Relaxed structures: Cmcm ZrSi2(010) on Pmc21 AlGaN2(010) [wurtzite (10-10)]

6 cells of ZrSi2(010) on 5 of AlGaN2(010), with [101] along [001]; the film is strained by +0.8% and −2.1% in the plane and +0.7% along its normal. The learned potential PET-MAD placed the film on the substrate, for up to three pairs of terminations. DFT then relaxed up to 6 Å on each side of the interface, with the rest of the substrate held and the rest of the film rigid, and the same atoms of each slab alone.

The interface (40 Al, 40 Ga, 80 N, 48 Si and 24 Zr atoms), relaxed in r2SCAN+rVV10:
232
Lattice="0 5.0877 0 -15.7073 0 0 0 0 48" pbc="T T F"
N -12.566 1.965 6.72
N -9.424 1.965 6.72
N -6.283 1.965 6.72
N -3.141 1.965 6.72
N 0 1.965 6.72
Ga -12.566 0.17 6.933
Ga -9.425 0.17 6.933
Ga -6.283 0.17 6.933
Ga -3.142 0.17 6.933
Ga 0 0.17 6.933
Al -14.135 2.531 7.482
Al -10.994 2.531 7.482
Al -7.853 2.531 7.482
Al -4.711 2.531 7.482
Al -1.57 2.531 7.482
N -14.136 4.422 7.588
N -10.995 4.422 7.588
N -7.853 4.422 7.588
N -4.712 4.422 7.588
N -1.57 4.422 7.588
N -14.137 1.895 9.324
N -10.995 1.895 9.324
N -7.854 1.895 9.324
N -4.713 1.895 9.324
N -1.571 1.895 9.324
Al -14.136 0.012 9.408
Al -10.995 0.012 9.408
Al -7.854 0.012 9.408
Al -4.712 0.012 9.408
Al -1.571 0.012 9.408
N -12.566 4.499 10.233
N -9.425 4.499 10.233
N -6.283 4.499 10.233
N -3.142 4.499 10.233
N 0 4.499 10.233
Ga -12.566 2.53 10.251
Ga -9.425 2.53 10.251
Ga -6.283 2.53 10.251
Ga -3.142 2.53 10.251
Ga -0.001 2.53 10.251
Ga -12.566 0.002 12.091
Ga -9.424 0.002 12.091
Ga -6.283 0.002 12.091
Ga -3.142 0.002 12.091
Ga 0 0.002 12.091
N -12.566 1.963 12.12
N -9.424 1.963 12.12
N -6.283 1.963 12.12
N -3.142 1.963 12.12
N 0 1.963 12.12
Al -14.137 2.544 12.992
Al -10.995 2.544 12.992
Al -7.854 2.544 12.992
Al -4.712 2.544 12.992
Al -1.571 2.544 12.992
N -14.137 4.433 13.029
N -10.995 4.433 13.029
N -7.854 4.433 13.029
N -4.712 4.433 13.029
N -1.571 4.433 13.029
Al -14.137 0 14.794
Al -10.995 0 14.794
Al -7.854 0 14.794
Al -4.712 0 14.794
Al -1.571 0 14.794
N -14.137 1.889 14.757
N -10.995 1.889 14.757
N -7.854 1.889 14.757
N -4.712 1.889 14.757
N -1.571 1.889 14.757
Ga -12.566 2.546 15.696
Ga -9.424 2.546 15.696
Ga -6.283 2.546 15.696
Ga -3.142 2.546 15.696
Ga 0 2.546 15.696
N -12.566 4.507 15.666
N -9.424 4.507 15.666
N -6.283 4.507 15.666
N -3.142 4.507 15.666
N 0 4.507 15.666
Ga -12.566 0.002 17.526
Ga -9.424 0.002 17.526
Ga -6.283 0.002 17.526
Ga -3.142 0.002 17.526
Ga 0 0.002 17.526
N -12.566 1.963 17.555
N -9.424 1.963 17.555
N -6.283 1.963 17.555
N -3.142 1.963 17.555
N 0 1.963 17.555
Al -14.137 2.544 18.427
Al -10.995 2.544 18.427
Al -7.854 2.544 18.427
Al -4.712 2.544 18.427
Al -1.571 2.544 18.427
N -14.137 4.433 18.465
N -10.995 4.433 18.465
N -7.854 4.433 18.465
N -4.712 4.433 18.465
N -1.571 4.433 18.465
Al -14.137 0 20.23
Al -10.995 0 20.23
Al -7.854 0 20.23
Al -4.712 0 20.23
Al -1.571 0 20.23
N -14.137 1.889 20.192
N -10.995 1.889 20.192
N -7.854 1.889 20.192
N -4.712 1.889 20.192
N -1.571 1.889 20.192
Ga -12.566 2.546 21.131
Ga -9.424 2.546 21.131
Ga -6.283 2.546 21.131
Ga -3.142 2.546 21.131
Ga 0 2.546 21.131
N -12.566 4.507 21.102
N -9.424 4.507 21.102
N -6.283 4.507 21.102
N -3.142 4.507 21.102
N 0 4.507 21.102
Ga -6.279 0.006 22.953
Ga -3.14 0.006 22.952
Ga -0.007 0.003 22.953
N -12.553 1.958 22.99
N -9.434 1.959 22.994
N -6.283 1.96 22.963
N -3.144 1.957 22.952
N 0 1.956 22.958
Ga -12.55 5.082 22.989
Ga -9.434 5.082 22.996
Al -14.141 2.537 23.831
Al -7.848 2.538 23.84
Al -4.709 2.547 23.811
Al -1.575 2.54 23.804
Al -10.995 2.531 23.907
N -14.152 4.425 23.892
N -7.832 4.428 23.912
N -4.706 4.433 23.895
N -1.577 4.425 23.902
N -10.994 4.431 24.008
N -4.69 1.878 25.535
N -1.594 1.858 25.518
N -14.18 1.866 25.561
N -7.813 1.87 25.576
Al -4.684 0.011 25.659
N -10.998 1.873 25.683
Al -14.198 5.082 25.653
Al -7.78 5.084 25.682
Al -1.597 5.081 25.676
Al -10.998 5.069 25.836
Ga -6.241 2.491 26.53
Ga -3.13 2.488 26.501
Ga -0.054 2.476 26.505
Ga -12.627 2.46 26.625
Ga -9.371 2.474 26.627
N -12.698 4.476 26.627
N -9.3 4.498 26.631
N -6.205 4.502 26.624
N -3.144 4.497 26.599
N -0.057 4.485 26.594
Si -13.202 4.669 28.411
Si -8.891 4.736 28.429
Si -5.844 4.722 28.432
Si -15.688 4.753 28.413
Si -3.375 4.768 28.406
Si -5.856 2.033 28.809
Si -0.423 2.041 28.786
Si -3.029 2.066 28.793
Si -13.419 1.943 28.851
Si -8.448 2.146 28.86
Si -10.924 2.022 29.047
Si -11.024 4.521 29.227
Zr -1.784 0.679 30.735
Zr -7.075 0.713 30.802
Zr -14.845 3.279 30.801
Zr -4.432 3.289 30.753
Zr -12.283 0.799 31.081
Zr -9.637 3.251 31.082
Si -14.914 0.729 31.689
Si -9.652 0.725 31.739
Si -4.422 0.733 31.664
Si -1.797 3.242 31.675
Si -12.263 3.313 31.74
Si -7.01 3.263 31.705
Si -10.958 2.003 33.25
Si -5.722 2.003 33.25
Si -0.486 2.003 33.25
Si -13.576 4.547 33.25
Si -8.34 4.547 33.25
Si -3.104 4.547 33.25
Zr -13.577 2.003 34.063
Zr -8.342 2.003 34.063
Zr -3.106 2.003 34.063
Zr -10.96 4.547 34.063
Zr -5.724 4.547 34.063
Zr -0.488 4.547 34.063
Si -14.885 0.73 36.209
Si -12.269 0.73 36.209
Si -9.649 0.73 36.209
Si -7.033 0.73 36.209
Si -4.413 0.73 36.209
Si -1.797 0.73 36.209
Si -14.887 3.274 36.209
Si -12.267 3.274 36.209
Si -9.651 3.274 36.209
Si -7.031 3.274 36.209
Si -4.415 3.274 36.209
Si -1.796 3.274 36.209
Zr -10.962 2.002 38.327
Zr -5.726 2.002 38.327
Zr -0.49 2.002 38.327
Zr -13.58 4.546 38.327
Zr -8.344 4.546 38.327
Zr -3.108 4.546 38.327
Si -13.578 2.002 39.246
Si -8.342 2.002 39.246
Si -3.107 2.002 39.246
Si -10.96 4.545 39.246
Si -5.724 4.545 39.246
Si -0.489 4.545 39.246
Si -12.275 0.73 40.928
Si -7.039 0.73 40.928
Si -1.803 0.73 40.928
Si -14.893 3.274 40.928
Si -9.657 3.274 40.928
Si -4.421 3.274 40.928
Zr -14.892 0.731 41.286
Zr -9.656 0.731 41.286
Zr -4.42 0.731 41.286
Zr -12.274 3.275 41.286
Zr -7.038 3.275 41.286
Zr -1.802 3.275 41.286

The strained slab of Cmcm ZrSi2(010) alone (48 Si and 24 Zr atoms), relaxed in r2SCAN+rVV10:
72
Lattice="0 5.0877 0 -15.7073 0 0 0 0 25.6" pbc="T T F"
Si -10.848 2.018 6.539
Si -5.62 2.017 6.539
Si -0.382 2.017 6.541
Si -13.706 4.409 6.541
Si -8.464 4.41 6.541
Si -3.235 4.409 6.539
Si -13.705 2.02 6.561
Si -8.463 2.019 6.562
Si -3.236 2.018 6.56
Si -10.847 4.408 6.559
Si -5.618 4.408 6.56
Si -0.384 4.406 6.561
Zr -12.277 0.67 8.604
Zr -7.042 0.67 8.61
Zr -1.807 0.669 8.607
Zr -14.896 3.214 8.848
Zr -9.659 3.213 8.847
Zr -4.425 3.214 8.847
Si -14.895 0.67 9.448
Si -9.66 0.669 9.449
Si -4.424 0.67 9.449
Si -12.277 3.213 9.454
Si -7.042 3.213 9.454
Si -1.806 3.213 9.454
Si -10.968 1.942 11.031
Si -5.732 1.942 11.031
Si -0.497 1.942 11.031
Si -13.586 4.486 11.031
Si -8.35 4.486 11.031
Si -3.115 4.486 11.031
Zr -13.588 1.942 11.844
Zr -8.352 1.942 11.844
Zr -3.116 1.942 11.844
Zr -10.97 4.486 11.844
Zr -5.734 4.486 11.844
Zr -0.498 4.486 11.844
Si -14.895 0.669 13.99
Si -12.279 0.669 13.99
Si -9.659 0.669 13.99
Si -7.043 0.669 13.99
Si -4.423 0.669 13.99
Si -1.808 0.669 13.99
Si -14.897 3.213 13.99
Si -12.277 3.213 13.99
Si -9.661 3.213 13.99
Si -7.041 3.213 13.99
Si -4.425 3.213 13.99
Si -1.806 3.213 13.99
Zr -10.972 1.941 16.108
Zr -5.736 1.941 16.108
Zr -0.5 1.941 16.108
Zr -13.59 4.485 16.108
Zr -8.354 4.485 16.108
Zr -3.118 4.485 16.108
Si -13.588 1.94 17.026
Si -8.352 1.94 17.026
Si -3.117 1.94 17.026
Si -10.97 4.484 17.026
Si -5.734 4.484 17.026
Si -0.499 4.484 17.026
Si -12.285 0.669 18.708
Si -7.049 0.669 18.708
Si -1.813 0.669 18.708
Si -14.903 3.213 18.708
Si -9.667 3.213 18.708
Si -4.431 3.213 18.708
Zr -14.902 0.67 19.067
Zr -9.666 0.67 19.067
Zr -4.431 0.67 19.067
Zr -12.284 3.214 19.067
Zr -7.048 3.214 19.067
Zr -1.813 3.214 19.067

The interface (40 Al, 40 Ga, 80 N, 48 Si and 24 Zr atoms), relaxed in r2SCAN+rVV10:
232
Lattice="0 5.0877 0 -15.7073 0 0 0 0 48" pbc="T T F"
N -12.566 1.965 6.581
N -9.424 1.965 6.581
N -6.283 1.965 6.581
N -3.141 1.965 6.581
N 0 1.965 6.581
Ga -12.566 0.17 6.795
Ga -9.425 0.17 6.795
Ga -6.283 0.17 6.795
Ga -3.142 0.17 6.795
Ga 0 0.17 6.795
Al -14.135 2.531 7.344
Al -10.994 2.531 7.344
Al -7.853 2.531 7.344
Al -4.711 2.531 7.344
Al -1.57 2.531 7.344
N -14.136 4.422 7.45
N -10.995 4.422 7.45
N -7.853 4.422 7.45
N -4.712 4.422 7.45
N -1.57 4.422 7.45
N -14.137 1.895 9.185
N -10.995 1.895 9.185
N -7.854 1.895 9.185
N -4.713 1.895 9.185
N -1.571 1.895 9.185
Al -14.136 0.012 9.269
Al -10.995 0.012 9.269
Al -7.854 0.012 9.269
Al -4.712 0.012 9.269
Al -1.571 0.012 9.269
Ga -12.566 2.53 10.113
Ga -9.425 2.53 10.113
Ga -6.283 2.53 10.113
Ga -3.142 2.53 10.113
Ga -0.001 2.53 10.113
N -12.566 4.499 10.095
N -9.425 4.499 10.095
N -6.283 4.499 10.095
N -3.142 4.499 10.095
N 0 4.499 10.095
Ga -12.566 0.002 11.953
Ga -9.424 0.002 11.953
Ga -6.283 0.002 11.953
Ga -3.142 0.002 11.953
Ga 0 0.002 11.953
N -12.566 1.963 11.982
N -9.424 1.963 11.982
N -6.283 1.963 11.982
N -3.142 1.963 11.982
N 0 1.963 11.982
Al -14.137 2.544 12.854
Al -10.995 2.544 12.854
Al -7.854 2.544 12.854
Al -4.712 2.544 12.854
Al -1.571 2.544 12.854
N -14.137 4.433 12.891
N -10.995 4.433 12.891
N -7.854 4.433 12.891
N -4.712 4.433 12.891
N -1.571 4.433 12.891
N -14.137 1.889 14.619
N -10.995 1.889 14.619
N -7.854 1.889 14.619
N -4.712 1.889 14.619
N -1.571 1.889 14.619
Al -14.137 0 14.656
Al -10.995 0 14.656
Al -7.854 0 14.656
Al -4.712 0 14.656
Al -1.571 0 14.656
N -12.566 4.507 15.528
N -9.424 4.507 15.528
N -6.283 4.507 15.528
N -3.142 4.507 15.528
N 0 4.507 15.528
Ga -12.566 2.546 15.557
Ga -9.424 2.546 15.557
Ga -6.283 2.546 15.557
Ga -3.142 2.546 15.557
Ga 0 2.546 15.557
Ga -12.566 0.002 17.388
Ga -9.424 0.002 17.388
Ga -6.283 0.002 17.388
Ga -3.142 0.002 17.388
Ga 0 0.002 17.388
N -12.566 1.963 17.417
N -9.424 1.963 17.417
N -6.283 1.963 17.417
N -3.142 1.963 17.417
N 0 1.963 17.417
Al -14.137 2.544 18.289
Al -10.995 2.544 18.289
Al -7.854 2.544 18.289
Al -4.712 2.544 18.289
Al -1.571 2.544 18.289
N -14.137 4.433 18.326
N -10.995 4.433 18.326
N -7.854 4.433 18.326
N -4.712 4.433 18.326
N -1.571 4.433 18.326
Al -14.137 0 20.091
Al -10.995 0 20.091
Al -7.854 0 20.091
Al -4.712 0 20.091
Al -1.571 0 20.091
N -14.137 1.889 20.054
N -10.995 1.889 20.054
N -7.854 1.889 20.054
N -4.712 1.889 20.054
N -1.571 1.889 20.054
Ga -12.566 2.546 20.992
Ga -9.424 2.546 20.992
Ga -6.283 2.546 20.992
Ga -3.142 2.546 20.992
Ga 0 2.546 20.992
N -12.566 4.507 20.963
N -9.424 4.507 20.963
N -6.283 4.507 20.963
N -3.142 4.507 20.963
N 0 4.507 20.963
Ga -12.566 0.005 22.817
Ga -9.425 0.006 22.808
Ga 0.001 0.006 22.808
N -12.566 1.963 22.849
N -9.421 1.962 22.84
N -6.279 1.957 22.847
N -3.145 1.957 22.848
N -0.003 1.962 22.84
Ga -6.279 5.084 22.836
Ga -3.145 5.084 22.836
Al -7.854 2.544 23.709
Al -4.712 2.533 23.724
Al -1.57 2.543 23.709
Al -14.14 2.551 23.712
Al -10.992 2.551 23.712
N -14.143 4.437 23.732
N -10.988 4.437 23.732
N -7.861 4.432 23.753
N -4.712 4.423 23.807
N -1.563 4.431 23.754
N -14.164 1.877 25.471
N -10.969 1.877 25.47
N -7.868 1.871 25.47
N -4.712 1.851 25.477
N -1.555 1.87 25.471
Al -14.158 5.082 25.505
Al -10.973 5.082 25.505
Al -7.931 5.078 25.524
Al -1.493 5.077 25.525
Al -4.713 5.052 25.599
N -12.565 4.463 26.263
Ga -12.565 2.436 26.448
Ga -9.414 2.575 26.413
Ga -0.011 2.573 26.414
N -15.655 4.493 26.436
N -9.475 4.494 26.432
N -6.358 4.462 26.424
N -3.066 4.461 26.424
Ga -6.292 2.45 26.465
Ga -3.133 2.449 26.466
Si -12.568 4.583 28.029
Si -7.04 4.582 28.134
Si -2.388 4.589 28.133
Si -4.714 1.988 28.583
Zr -15.356 4.537 28.849
Si -15.193 1.99 28.887
Si -9.944 1.979 28.869
Zr -9.777 4.525 28.854
Zr -12.568 2.002 29.238
Zr -7.261 2.017 29.178
Zr -2.167 2.02 29.179
Zr -4.713 4.55 29.356
Si -8.648 0.684 31.247
Si -8.652 3.294 31.249
Si -0.771 3.295 31.246
Si -13.897 0.697 31.281
Si -11.238 0.696 31.288
Si -6.034 0.735 31.343
Si -3.392 0.736 31.337
Si -0.779 0.686 31.251
Si -13.895 3.286 31.281
Si -11.235 3.284 31.275
Si -6.035 3.264 31.333
Si -3.391 3.263 31.34
Zr -15.184 1.996 33.459
Zr -9.948 1.996 33.459
Zr -4.713 1.996 33.459
Zr -12.566 4.54 33.459
Zr -7.33 4.54 33.459
Zr -2.095 4.54 33.459
Si -12.565 1.995 34.271
Si -7.329 1.995 34.271
Si -2.093 1.995 34.271
Si -15.183 4.539 34.271
Si -9.947 4.539 34.271
Si -4.711 4.539 34.271
Si -11.254 0.725 35.811
Si -6.018 0.725 35.811
Si -0.782 0.725 35.811
Si -13.872 3.269 35.811
Si -8.636 3.269 35.811
Si -3.4 3.269 35.811
Zr -13.873 0.725 36.624
Zr -8.638 0.725 36.624
Zr -3.402 0.725 36.624
Zr -11.255 3.269 36.624
Zr -6.02 3.269 36.624
Zr -0.784 3.269 36.624
Si -15.181 1.998 38.775
Si -12.565 2 38.775
Si -9.945 1.998 38.775
Si -7.329 2 38.775
Si -4.709 1.998 38.775
Si -2.093 2 38.775
Si -15.182 4.544 38.775
Si -12.563 4.542 38.775
Si -9.947 4.544 38.775
Si -7.327 4.542 38.775
Si -4.711 4.544 38.775
Si -2.091 4.542 38.775
Zr -11.258 0.726 40.894
Zr -6.022 0.726 40.894
Zr -0.787 0.726 40.894
Zr -13.876 3.27 40.894
Zr -8.64 3.27 40.894
Zr -3.405 3.27 40.894
Si -13.877 0.726 41.519
Si -8.641 0.726 41.519
Si -3.405 0.726 41.519
Si -11.259 3.269 41.519
Si -6.023 3.269 41.519
Si -0.788 3.269 41.519

The strained slab of Cmcm ZrSi2(010) alone (48 Si and 24 Zr atoms), relaxed in r2SCAN+rVV10:
72
Lattice="0 5.0877 0 -15.7073 0 0 0 0 26.88" pbc="T T F"
Si -15.179 1.973 6.951
Si -9.943 1.973 6.951
Si -4.707 1.973 6.951
Si -12.561 4.517 6.951
Si -7.325 4.517 6.951
Si -2.09 4.517 6.951
Zr -12.561 1.973 7.569
Zr -7.325 1.973 7.569
Zr -2.09 1.973 7.569
Zr -15.179 4.516 7.569
Zr -9.943 4.516 7.569
Zr -4.707 4.516 7.569
Si -13.87 0.7 9.705
Si -11.252 0.7 9.711
Si -8.634 0.7 9.705
Si -6.017 0.7 9.711
Si -3.398 0.7 9.705
Si -0.781 0.7 9.711
Si -13.87 3.244 9.711
Si -11.252 3.244 9.705
Si -8.634 3.244 9.711
Si -6.016 3.244 9.705
Si -3.399 3.244 9.711
Si -0.781 3.244 9.705
Zr -15.178 1.972 11.857
Zr -9.943 1.972 11.857
Zr -4.707 1.972 11.857
Zr -12.561 4.516 11.857
Zr -7.325 4.516 11.857
Zr -2.089 4.516 11.857
Si -12.559 1.971 12.67
Si -7.324 1.971 12.67
Si -2.088 1.971 12.67
Si -15.177 4.515 12.67
Si -9.941 4.515 12.67
Si -4.706 4.515 12.67
Si -11.248 0.701 14.209
Si -6.013 0.701 14.209
Si -0.777 0.701 14.209
Si -13.866 3.245 14.209
Si -8.63 3.245 14.209
Si -3.395 3.245 14.209
Zr -13.868 0.701 15.023
Zr -8.632 0.701 15.023
Zr -3.396 0.701 15.023
Zr -11.25 3.245 15.023
Zr -6.014 3.245 15.023
Zr -0.778 3.245 15.023
Si -15.175 1.974 17.173
Si -12.559 1.976 17.174
Si -9.939 1.974 17.173
Si -7.323 1.976 17.174
Si -4.703 1.974 17.173
Si -2.087 1.976 17.174
Si -15.177 4.52 17.174
Si -12.557 4.518 17.173
Si -9.941 4.52 17.174
Si -7.321 4.518 17.173
Si -4.705 4.52 17.174
Si -2.085 4.518 17.173
Zr -11.252 0.702 19.292
Zr -6.017 0.702 19.292
Zr -0.781 0.702 19.292
Zr -13.87 3.245 19.292
Zr -8.634 3.245 19.292
Zr -3.399 3.245 19.292
Si -13.871 0.702 19.917
Si -8.636 0.702 19.917
Si -3.4 0.702 19.917
Si -11.253 3.245 19.917
Si -6.018 3.245 19.917
Si -0.782 3.245 19.917

The interface (40 Al, 40 Ga, 80 N, 48 Si and 24 Zr atoms), relaxed in r2SCAN+rVV10:
232
Lattice="0 5.0877 0 -15.7073 0 0 0 0 48" pbc="T T F"
N -12.566 1.965 6.718
N -9.424 1.965 6.718
N -6.283 1.965 6.718
N -3.141 1.965 6.718
N 0 1.965 6.718
Ga -12.566 0.17 6.932
Ga -9.425 0.17 6.932
Ga -6.283 0.17 6.932
Ga -3.142 0.17 6.932
Ga 0 0.17 6.932
Al -14.135 2.531 7.481
Al -10.994 2.531 7.481
Al -7.853 2.531 7.481
Al -4.711 2.531 7.481
Al -1.57 2.531 7.481
N -14.136 4.422 7.587
N -10.995 4.422 7.587
N -7.853 4.422 7.587
N -4.712 4.422 7.587
N -1.57 4.422 7.587
N -14.137 1.895 9.322
N -10.995 1.895 9.322
N -7.854 1.895 9.322
N -4.713 1.895 9.322
N -1.571 1.895 9.322
Al -14.136 0.012 9.406
Al -10.995 0.012 9.406
Al -7.854 0.012 9.406
Al -4.712 0.012 9.406
Al -1.571 0.012 9.406
Ga -12.566 2.53 10.25
Ga -9.425 2.53 10.25
Ga -6.283 2.53 10.25
Ga -3.142 2.53 10.25
Ga -0.001 2.53 10.25
N -12.566 4.499 10.232
N -9.425 4.499 10.232
N -6.283 4.499 10.232
N -3.142 4.499 10.232
N 0 4.499 10.232
Ga -12.566 0.002 12.09
Ga -9.424 0.002 12.09
Ga -6.283 0.002 12.09
Ga -3.142 0.002 12.09
Ga 0 0.002 12.09
N -12.566 1.963 12.119
N -9.424 1.963 12.119
N -6.283 1.963 12.119
N -3.142 1.963 12.119
N 0 1.963 12.119
Al -14.137 2.544 12.991
Al -10.995 2.544 12.991
Al -7.854 2.544 12.991
Al -4.712 2.544 12.991
Al -1.571 2.544 12.991
N -14.137 4.433 13.028
N -10.995 4.433 13.028
N -7.854 4.433 13.028
N -4.712 4.433 13.028
N -1.571 4.433 13.028
Al -14.137 0 14.793
Al -10.995 0 14.793
Al -7.854 0 14.793
Al -4.712 0 14.793
Al -1.571 0 14.793
N -14.137 1.889 14.756
N -10.995 1.889 14.756
N -7.854 1.889 14.756
N -4.712 1.889 14.756
N -1.571 1.889 14.756
Ga -12.566 2.546 15.694
Ga -9.424 2.546 15.694
Ga -6.283 2.546 15.694
Ga -3.142 2.546 15.694
Ga 0 2.546 15.694
N -12.566 4.507 15.665
N -9.424 4.507 15.665
N -6.283 4.507 15.665
N -3.142 4.507 15.665
N 0 4.507 15.665
Ga -12.566 0.002 17.525
Ga -9.424 0.002 17.525
Ga -6.283 0.002 17.525
Ga -3.142 0.002 17.525
Ga 0 0.002 17.525
N -12.566 1.963 17.554
N -9.424 1.963 17.554
N -6.283 1.963 17.554
N -3.142 1.963 17.554
N 0 1.963 17.554
Al -14.137 2.544 18.426
Al -10.995 2.544 18.426
Al -7.854 2.544 18.426
Al -4.712 2.544 18.426
Al -1.571 2.544 18.426
N -14.137 4.433 18.463
N -10.995 4.433 18.463
N -7.854 4.433 18.463
N -4.712 4.433 18.463
N -1.571 4.433 18.463
Al -14.137 0 20.228
Al -10.995 0 20.228
Al -7.854 0 20.228
Al -4.712 0 20.228
Al -1.571 0 20.228
N -14.137 1.889 20.191
N -10.995 1.889 20.191
N -7.854 1.889 20.191
N -4.712 1.889 20.191
N -1.571 1.889 20.191
Ga -12.566 2.546 21.129
Ga -9.424 2.546 21.129
Ga -6.283 2.546 21.129
Ga -3.142 2.546 21.129
Ga 0 2.546 21.129
N -12.566 4.507 21.1
N -9.424 4.507 21.1
N -6.283 4.507 21.1
N -3.142 4.507 21.1
N 0 4.507 21.1
Ga -15.705 0.004 22.96
Ga -12.573 0.005 22.97
Ga -6.281 0.003 22.97
Ga -3.149 0.005 22.956
N -9.425 1.948 22.994
N -12.577 1.963 22.974
N -6.282 1.961 22.975
N -3.149 1.959 22.958
N 0.001 1.959 22.963
Ga -9.426 5.071 22.981
Al -11.012 2.529 23.845
Al -1.577 2.533 23.793
Al -14.147 2.569 23.835
Al -4.708 2.568 23.827
Al -7.843 2.525 23.854
N -11.008 4.418 23.922
N -7.844 4.415 23.927
N -1.576 4.412 23.886
N -14.145 4.457 23.92
N -4.707 4.455 23.916
N -1.588 1.816 25.522
N -11.051 1.845 25.603
N -7.81 1.837 25.627
N -14.17 1.932 25.576
N -4.691 1.928 25.561
Al -14.16 0.054 25.71
Al -4.699 0.055 25.701
Al -11.022 5.035 25.72
Al -7.832 5.022 25.727
Al -1.579 5.001 25.669
Ga -9.438 2.406 26.453
Ga -3.094 2.47 26.519
Ga -0.078 2.465 26.507
Ga -12.628 2.631 26.598
Ga -6.221 2.614 26.59
N -9.428 4.374 26.588
N -3.146 4.518 26.649
N -0.017 4.508 26.63
N -12.621 4.629 26.664
N -6.225 4.611 26.661
Zr -1.604 0.912 28.568
Zr -14.732 3.671 28.641
Zr -4.282 3.698 28.605
Zr -12.109 0.877 28.705
Zr -6.812 0.894 28.701
Zr -9.507 3.757 28.778
Si -9.459 1.191 29.315
Si -14.707 1.103 29.359
Si -4.231 1.133 29.352
Si -12.104 3.448 29.441
Si -6.895 3.471 29.447
Si -1.636 3.47 29.372
Si -0.312 2.284 30.934
Si -13.411 4.826 30.933
Si -2.936 4.845 30.87
Si -10.764 2.28 31.003
Si -5.563 2.273 30.969
Si -8.18 4.878 30.957
Zr -13.404 2.273 31.803
Zr -8.166 2.311 31.821
Zr -2.934 2.298 31.781
Zr -10.798 4.835 31.805
Zr -5.545 4.835 31.783
Zr -0.325 4.828 31.765
Si -14.714 1.019 33.938
Si -12.098 1.019 33.938
Si -9.479 1.019 33.938
Si -6.863 1.019 33.938
Si -4.243 1.019 33.938
Si -1.627 1.019 33.938
Si -14.716 3.563 33.938
Si -12.097 3.563 33.938
Si -9.481 3.563 33.938
Si -6.861 3.563 33.938
Si -4.245 3.563 33.938
Si -1.625 3.563 33.938
Zr -10.791 2.291 36.084
Zr -5.555 2.291 36.084
Zr -0.319 2.291 36.084
Zr -13.409 4.835 36.084
Zr -8.173 4.835 36.084
Zr -2.937 4.835 36.084
Si -13.407 2.29 36.897
Si -8.172 2.29 36.897
Si -2.936 2.29 36.897
Si -10.79 4.834 36.897
Si -5.554 4.834 36.897
Si -0.318 4.834 36.897
Si -12.1 1.022 38.449
Si -6.864 1.022 38.449
Si -1.629 1.022 38.449
Si -14.718 3.566 38.449
Si -9.482 3.566 38.449
Si -4.246 3.566 38.449
Zr -14.72 1.02 39.212
Zr -9.484 1.02 39.212
Zr -4.248 1.02 39.212
Zr -12.102 3.564 39.212
Zr -6.866 3.564 39.212
Zr -1.63 3.564 39.212
Si -13.405 2.289 41.394
Si -10.793 2.295 41.395
Si -8.169 2.289 41.394
Si -5.558 2.295 41.395
Si -2.933 2.289 41.394
Si -0.322 2.295 41.395
Si -13.411 4.839 41.395
Si -10.787 4.833 41.394
Si -8.176 4.839 41.395
Si -5.551 4.833 41.394
Si -2.94 4.839 41.395
Si -0.316 4.833 41.394

The strained slab of Cmcm ZrSi2(010) alone (48 Si and 24 Zr atoms), relaxed in r2SCAN+rVV10:
72
Lattice="0 5.0877 0 -15.7073 0 0 0 0 25.6" pbc="T T F"
Zr -12.137 1.056 6.488
Zr -6.901 1.056 6.488
Zr -1.665 1.056 6.488
Zr -14.755 3.6 6.507
Zr -9.518 3.601 6.507
Zr -4.283 3.6 6.507
Si -14.755 1.056 6.779
Si -9.519 1.057 6.779
Si -4.283 1.056 6.774
Si -12.137 3.6 7.027
Si -6.901 3.6 7.03
Si -1.665 3.6 7.029
Si -10.798 2.295 8.578
Si -5.561 2.294 8.578
Si -0.326 2.295 8.579
Si -13.475 4.905 8.578
Si -8.24 4.906 8.579
Si -3.004 4.906 8.578
Zr -13.43 2.345 9.478
Zr -8.194 2.345 9.478
Zr -2.958 2.345 9.478
Zr -10.843 4.856 9.478
Zr -5.608 4.855 9.478
Zr -0.372 4.856 9.478
Si -14.753 1.056 11.614
Si -12.137 1.056 11.614
Si -9.517 1.056 11.614
Si -6.901 1.056 11.614
Si -4.281 1.056 11.614
Si -1.665 1.056 11.614
Si -14.755 3.6 11.614
Si -12.135 3.6 11.614
Si -9.519 3.6 11.614
Si -6.899 3.6 11.614
Si -4.283 3.6 11.614
Si -1.663 3.6 11.614
Zr -10.829 2.328 13.76
Zr -5.593 2.328 13.76
Zr -0.358 2.328 13.76
Zr -13.447 4.872 13.76
Zr -8.211 4.872 13.76
Zr -2.975 4.872 13.76
Si -13.446 2.327 14.573
Si -8.21 2.327 14.573
Si -2.974 2.327 14.573
Si -10.828 4.871 14.573
Si -5.592 4.871 14.573
Si -0.356 4.871 14.573
Si -12.138 1.06 16.125
Si -6.902 1.06 16.125
Si -1.667 1.06 16.125
Si -14.756 3.603 16.125
Si -9.52 3.603 16.125
Si -4.285 3.603 16.125
Zr -14.758 1.057 16.888
Zr -9.522 1.057 16.888
Zr -4.286 1.057 16.888
Zr -12.14 3.601 16.888
Zr -6.904 3.601 16.888
Zr -1.669 3.601 16.888
Si -13.443 2.326 19.07
Si -10.832 2.332 19.07
Si -8.208 2.326 19.07
Si -5.596 2.332 19.07
Si -2.972 2.326 19.07
Si -0.36 2.332 19.07
Si -13.45 4.876 19.07
Si -10.825 4.87 19.07
Si -8.214 4.876 19.07
Si -5.59 4.87 19.07
Si -2.978 4.876 19.07
Si -0.354 4.87 19.07
